Relaxed point defects in Ni3O4 (Fd-3m)

Each is one defect in a periodic cell, named by the atoms that it adds and removes. Nearby atoms may have rearranged, and its site needn't be the most stable one. Unless it was free, the lattice is the bulk crystal's, which may come from another functional.

One O vacancy (Ni36O47), relaxed in r2SCAN:
83
Lattice="8.1109 -4.0554 4.0554 8.1109 4.0554 -4.0554 -4.0554 4.0554 8.1109" pbc="T T T"
O 8.24 4.184 -2.079
Ni 4.044 2.023 -2.022
O 10.199 2.053 -1.976
Ni 7.112 3.057 -1.008
O 12.073 2.104 -0.09
Ni 2.014 2.011 0.04
Ni 10.136 2.036 -0.019
O 3.921 2.079 -0.032
Ni 4.053 4.052 0.003
O 1.983 0.129 0.124
O 10.085 0.07 0.064
O 8.203 1.968 0.058
O 6.027 4.139 0.063
Ni 5.079 1.019 1.015
Ni 13.157 1.007 1.003
Ni 4.041 -2.015 2.021
O 10.2 -1.978 2.043
Ni 2.012 0.046 2.008
Ni 10.138 -0.017 2.029
O 8.204 0.059 1.965
Ni 0.048 2.011 2.005
Ni 8.123 2.028 2.025
O 10.085 1.966 1.959
Ni 6.101 4.066 2.024
O 4.151 4.15 1.959
O 6.046 6.047 1.959
O 12.074 -0.086 2.095
O 3.921 -0.026 2.08
O 6.157 2.088 2.09
O 8.053 3.993 2.085
Ni 7.111 -1.009 3.046
Ni 11.159 3.045 3.042
Ni 3.134 3.132 3.126
O 2.079 -0.028 3.914
O -0.025 2.082 3.91
O 10.194 -0.14 4.019
Ni 4.05 0.008 4.048
O 8.056 2.083 3.986
Ni 0.011 4.05 4.044
O 6.164 3.98 3.98
O 3.982 6.136 3.978
O 6.024 0.063 4.13
Ni 6.102 2.024 4.059
O 12.229 1.967 4.129
O 1.965 4.149 4.146
Ni 8.119 4.058 4.055
O 10.076 4.136 4.128
O 8.241 -2.073 4.178
O 4.147 1.963 4.15
Ni 1.019 1.019 5.07
Ni 9.133 1.016 5.067
Ni 5.066 5.057 5.057
O 4.113 0.083 6.015
O 6.047 1.949 6.026
O 0.073 4.139 6.022
O 8.192 4.128 6.02
O 1.966 6.041 6.042
O 6.099 -1.972 6.13
O 8.089 -0.143 6.127
Ni 6.094 -0.019 6.07
Ni 4.065 2.026 6.088
Ni 12.177 2.037 6.077
O 2.085 2.099 6.142
O 10.205 2.082 6.141
O 3.984 3.975 6.147
Ni 2.03 4.066 6.093
Ni 10.138 4.06 6.08
Ni 7.108 3.046 7.101
Ni -1.003 3.058 7.105
O 6.163 -0.089 8.012
O 3.982 2.087 8.025
O 2.091 3.99 8.044
O 10.181 3.981 8.03
Ni 6.094 -2.032 8.09
Ni 2.028 2.035 8.113
Ni 10.14 2.036 8.115
Ni 4.064 4.055 8.11
O 0.071 1.98 8.196
O 8.195 1.96 8.172
Ni 5.074 0.999 9.102
O 1.962 1.986 10.086
O 3.981 -0.075 10.178
Ni 4.054 0.001 12.159
